Relaxed surfaces of Al6Te3Sb4 (Cc)

Miller indices refer to the conventional cell with roughly a = 7.5 Å, b = 30.1 Å, c = 7.5 Å, beta = 109.5°. A slab's termination, or an adsorbate's site, needn't be the most stable one. Unless it was free, the lattice is the bulk crystal's, which may come from another functional.

A (010) slab (12 Al, 8 Sb and 6 Te atoms), relaxed in r2SCAN+rVV10:
26
Lattice="7.4311 0 0 -2.4394 7.0464 0 0 0 27.3437" pbc="T T F"
Te 2.547 0.912 7.092
Te 4.953 4.324 7.098
Al -2.011 6.73 7.712
Te 1.316 4.368 9.138
Sb 6.144 0.921 9.305
Al -1.239 3.608 9.255
Al 1.189 7.037 9.259
Al 2.421 3.579 11.423
Al 7.359 0.053 11.528
Sb 2.438 0.918 11.461
Sb 4.935 4.442 11.459
Sb 1.205 4.452 13.621
Al 3.637 0.059 13.673
Sb 6.14 0.929 13.723
Al 6.132 3.582 13.67
Al 2.424 3.577 15.816
Al 7.356 0.056 15.921
Sb 2.439 0.919 15.885
Sb 4.933 4.442 15.883
Sb 1.209 4.444 18.039
Al 3.696 0.084 18.089
Al 6.124 3.513 18.085
Te 6.252 0.845 18.205
Al 2.924 3.207 19.632
Te 2.457 0.801 20.246
Te 5.043 4.435 20.252
